Relaxed point defects in HfWC2 (P63/mmc)

Each is one defect in a periodic cell, named by the atoms that it adds and removes. Nearby atoms may have rearranged, and its site needn't be the most stable one. Unless it was free, the lattice is the bulk crystal's, which may come from another functional.

Cu in place of one Hf atom (C56CuHf27W28), relaxed in r2SCAN:
112
Lattice="7.7616 -2.6887 0 -1.5523 8.0661 0 -17.0756 2.6887 21.6408" pbc="T T T"
C 3.09 0.003 0.009
C 4.657 2.689 0.013
C 0.005 5.363 0.009
C 3.114 5.389 0.009
Cu 0 1.792 0.968
Hf 4.708 -0.899 1.39
Hf 3.054 1.798 1.387
Hf -1.532 4.434 1.387
Hf 1.524 4.439 1.39
Hf 4.687 4.523 1.387
Hf -0.022 7.216 1.39
C -1.529 0.911 2.798
C 1.528 0.91 2.797
C 4.664 0.891 2.775
C 0 3.557 2.798
C 3.096 3.581 2.775
C -1.552 6.283 2.775
C 1.552 6.274 2.777
W -0.002 0.015 4.019
W 3.116 -0.003 4.026
W -1.539 2.684 4.019
W 1.541 2.68 4.019
W -3.105 5.378 4.019
W -0.003 5.39 4.026
W 3.096 5.37 4.026
C 3.105 -1.792 5.424
C -1.548 0.898 5.425
C 1.549 0.9 5.425
C -3.104 3.585 5.421
C -0.001 3.582 5.425
C -4.659 6.274 5.421
C -1.552 6.276 5.421
W 0 0.002 6.808
W -4.656 2.691 6.809
W -1.552 2.689 6.808
W -6.211 5.378 6.808
W -3.105 5.378 6.806
W -0.002 5.379 6.809
W -4.657 8.065 6.809
C -4.657 0.897 8.057
C -1.554 0.896 8.058
C -6.208 3.584 8.058
C -3.105 3.586 8.057
C 0 3.587 8.058
C -4.656 6.274 8.057
C -1.553 6.274 8.057
Hf -6.209 1.793 9.446
Hf -3.104 1.793 9.446
Hf -7.762 4.481 9.445
Hf -4.657 4.482 9.446
Hf -1.553 4.481 9.446
Hf -6.209 7.17 9.446
Hf -3.104 7.17 9.446
C -3.104 0 10.823
C -7.762 2.689 10.823
C -4.657 2.689 10.823
C -9.314 5.377 10.823
C -6.209 5.378 10.823
C -3.105 5.377 10.823
C -7.762 8.066 10.823
Hf -7.762 0.896 12.2
Hf -4.657 0.896 12.199
Hf -9.314 3.585 12.2
Hf -6.209 3.585 12.199
Hf -3.105 3.585 12.2
Hf -7.762 6.273 12.199
Hf -4.657 6.273 12.2
C -9.314 1.792 13.589
C -6.21 1.792 13.588
C -10.866 4.48 13.588
C -7.761 4.481 13.588
C -4.657 4.481 13.588
C -9.314 7.17 13.589
C -6.209 7.17 13.589
W -6.209 0 14.837
W -10.866 2.688 14.838
W -7.761 2.688 14.838
W -4.657 2.688 14.837
W -9.314 5.376 14.837
W -6.208 5.377 14.837
W -10.866 8.065 14.838
C -9.314 1.791 16.231
C -6.209 1.791 16.227
C -10.866 4.481 16.227
C -7.761 4.481 16.227
C -12.419 7.169 16.227
C -9.314 7.168 16.227
C -13.971 9.858 16.227
W -13.97 2.687 17.623
W -10.868 2.688 17.624
W -7.76 2.69 17.623
W -12.419 5.377 17.62
W -9.313 5.378 17.623
W -13.972 8.065 17.623
W -10.865 8.064 17.624
C -12.424 1.795 18.873
C -9.314 1.792 18.873
C -13.964 4.48 18.873
C -10.869 4.488 18.873
C -15.519 7.173 18.873
C -12.424 7.164 18.873
C -9.314 7.164 18.873
Hf -10.868 0.898 20.269
Hf -15.524 3.583 20.269
Hf -12.421 3.587 20.283
Hf -9.312 3.585 20.269
Hf -13.968 6.275 20.283
Hf -10.867 6.27 20.283
Hf -15.523 8.962 20.283
C -10.89 2.703 21.601
C -15.5 5.391 21.6
C -10.866 8.038 21.6

Cu in place of one W atom (C56CuHf28W27), relaxed in r2SCAN:
112
Lattice="7.7616 -2.6887 0 -1.5523 8.0661 0 -17.0756 2.6887 21.6408" pbc="T T T"
C 0.002 0.001 0.023
C 3.105 0.001 0.008
C 6.213 -0.001 0.008
C 1.556 2.689 0.01
C 4.661 2.692 0.008
C 0.001 5.379 0.01
C 3.107 5.38 0.01
Hf 4.645 -0.892 1.358
Hf 0.004 1.788 1.414
Hf 3.117 1.804 1.358
Hf -1.546 4.469 1.358
Hf 1.555 4.483 1.375
Hf 4.663 4.487 1.415
Hf -0.003 7.172 1.415
C -1.6 0.923 2.799
C 1.603 0.928 2.798
C 4.659 0.898 2.765
C 0.002 3.578 2.776
C 3.113 3.59 2.776
C -1.547 6.219 2.799
C 1.548 6.279 2.776
Cu 0.003 0.002 3.798
W 3.128 0.02 4.019
W -1.577 2.7 4.019
W 1.583 2.695 4.013
W -3.098 5.352 4.02
W -0.009 5.352 4.013
W 3.089 5.402 4.013
C 3.088 -1.781 5.402
C -3.103 3.587 5.434
C 0.003 3.566 5.403
C -4.638 6.288 5.402
C -1.652 0.959 5.492
C 1.657 0.955 5.492
C -1.553 6.157 5.492
W 0.002 0.002 6.674
W -4.648 2.705 6.807
W -1.566 2.69 6.807
W -6.186 5.385 6.805
W -3.095 5.365 6.807
W -0.004 5.358 6.806
W -4.669 8.083 6.806
C -1.549 0.893 8.027
C -6.212 3.588 8.027
C -1.547 6.279 8.027
C -4.661 0.898 8.058
C -3.102 3.586 8.065
C 0.005 3.581 8.058
C -4.652 6.28 8.058
Hf -6.209 1.795 9.419
Hf -3.103 1.794 9.443
Hf -7.76 4.48 9.419
Hf -4.656 4.483 9.443
Hf -1.55 4.483 9.443
Hf -6.207 7.171 9.44
Hf -3.101 7.173 9.42
C -3.1 0.001 10.817
C -7.76 2.69 10.81
C -4.656 2.688 10.815
C -9.31 5.379 10.815
C -6.208 5.377 10.817
C -3.104 5.38 10.815
C -7.761 8.069 10.817
Hf -7.759 0.899 12.19
Hf -4.655 0.897 12.194
Hf -9.31 3.585 12.19
Hf -6.208 3.585 12.19
Hf -3.102 3.586 12.198
Hf -7.759 6.275 12.194
Hf -4.655 6.275 12.195
C -9.312 1.794 13.586
C -6.207 1.793 13.585
C -10.863 4.482 13.586
C -7.759 4.482 13.586
C -4.655 4.482 13.587
C -9.312 7.172 13.587
C -6.207 7.171 13.586
W -6.207 0.001 14.837
W -10.863 2.689 14.837
W -7.759 2.689 14.837
W -4.654 2.689 14.837
W -9.311 5.378 14.838
W -6.207 5.378 14.838
W -10.864 8.067 14.839
C -9.311 1.793 16.235
C -6.207 1.793 16.234
C -10.864 4.482 16.234
C -7.759 4.481 16.234
C -12.416 7.17 16.235
C -9.312 7.17 16.235
C -13.968 9.859 16.234
W -13.969 2.689 17.628
W -10.864 2.69 17.628
W -7.76 2.689 17.63
W -12.416 5.378 17.629
W -9.312 5.379 17.63
W -13.968 8.067 17.63
W -10.864 8.067 17.632
C -12.415 1.793 18.878
C -9.312 1.793 18.881
C -13.97 4.482 18.877
C -10.864 4.484 18.878
C -15.521 7.171 18.878
C -12.416 7.172 18.881
C -9.313 7.171 18.881
Hf -10.862 0.894 20.274
Hf -15.525 3.586 20.274
Hf -12.416 3.586 20.257
Hf -9.311 3.586 20.265
Hf -13.969 6.275 20.265
Hf -10.861 6.278 20.275
Hf -15.521 8.963 20.265

Cu in place of one C atom (C55CuHf28W28), relaxed in r2SCAN:
112
Lattice="7.7616 -2.6887 0 -1.5523 8.0661 0 -17.0756 2.6887 21.6408" pbc="T T T"
C 0.004 0.003 -0.001
C 3.1 0.002 -0.001
C 1.554 2.683 -0.001
Hf 4.66 -0.898 1.362
Hf 0.008 1.791 1.389
Hf 3.1 1.787 1.389
Hf -1.552 4.481 1.366
Hf 1.552 4.485 1.362
Hf 4.654 4.479 1.362
Hf -0.002 7.177 1.388
C -1.569 0.904 2.74
C 4.685 0.896 2.749
C -0.014 3.61 2.749
C 3.12 3.596 2.739
C -1.567 6.249 2.749
C 1.555 6.255 2.739
C 1.553 0.896 2.921
W -0.133 -0.072 3.976
W 3.233 -0.08 3.976
W -1.542 2.697 4.013
W 1.556 2.841 3.977
W -3.104 5.365 4.013
W -0.012 5.383 4.012
W 3.104 5.378 4.005
C 3.143 -1.811 5.41
C -1.588 0.873 5.41
Cu 1.552 0.897 5.406
C -3.063 3.556 5.41
C 0.004 3.637 5.41
C -4.66 6.317 5.41
C -1.599 6.253 5.41
W -0.131 -0.07 6.843
W -4.532 2.611 6.843
W -1.542 2.697 6.808
W -3.103 5.366 6.808
W -0.012 5.383 6.808
W -6.206 5.527 6.843
W -4.657 8.067 6.815
C -6.209 3.585 7.906
C -4.655 0.878 8.08
C -1.569 0.904 8.08
C -3.077 3.585 8.07
C -0.014 3.609 8.071
C -1.567 6.25 8.071
C -4.642 6.285 8.08
Hf -6.212 1.8 9.432
Hf -7.754 4.479 9.431
Hf -4.662 4.475 9.431
Hf -3.101 1.791 9.458
Hf -1.553 4.481 9.454
Hf -6.21 7.173 9.458
Hf -3.108 7.168 9.459
C -3.105 0 10.838
C -7.758 2.692 10.821
C -4.662 2.69 10.822
C -9.306 5.372 10.825
C -6.208 5.372 10.822
C -3.113 5.373 10.825
C -7.761 8.075 10.825
Hf -7.762 0.896 12.195
Hf -4.658 0.897 12.199
Hf -9.312 3.585 12.199
Hf -6.209 3.585 12.194
Hf -3.105 3.584 12.195
Hf -7.761 6.274 12.195
Hf -4.657 6.272 12.198
C -9.314 1.792 13.59
C -6.211 1.793 13.589
C -10.866 4.481 13.59
C -7.76 4.483 13.589
C -4.657 4.479 13.588
C -9.314 7.17 13.588
C -6.21 7.17 13.59
W -6.21 -0.001 14.839
W -10.866 2.688 14.838
W -7.761 2.688 14.838
W -4.657 2.688 14.839
W -9.314 5.378 14.839
W -6.209 5.377 14.838
W -10.866 8.065 14.839
C -9.314 1.792 16.231
C -6.21 1.792 16.231
C -10.867 4.481 16.231
C -7.763 4.481 16.231
C -12.419 7.169 16.231
C -9.315 7.17 16.231
C -13.972 9.859 16.231
W -13.971 2.689 17.623
W -10.866 2.689 17.623
W -7.761 2.688 17.623
W -12.418 5.376 17.623
W -9.314 5.377 17.623
W -13.971 8.066 17.624
W -10.866 8.066 17.623
C -12.418 1.793 18.871
C -9.313 1.794 18.873
C -13.97 4.479 18.873
C -10.866 4.481 18.874
C -15.524 7.17 18.871
C -12.418 7.169 18.871
C -9.316 7.17 18.873
Hf -10.865 0.896 20.263
Hf -15.523 3.585 20.267
Hf -12.418 3.584 20.266
Hf -9.313 3.585 20.266
Hf -13.971 6.272 20.263
Hf -10.866 6.274 20.266
Hf -15.524 8.963 20.263
C -10.858 2.683 21.636
C -12.427 5.373 21.636
C -17.075 8.075 21.636
C -13.971 8.066 21.623
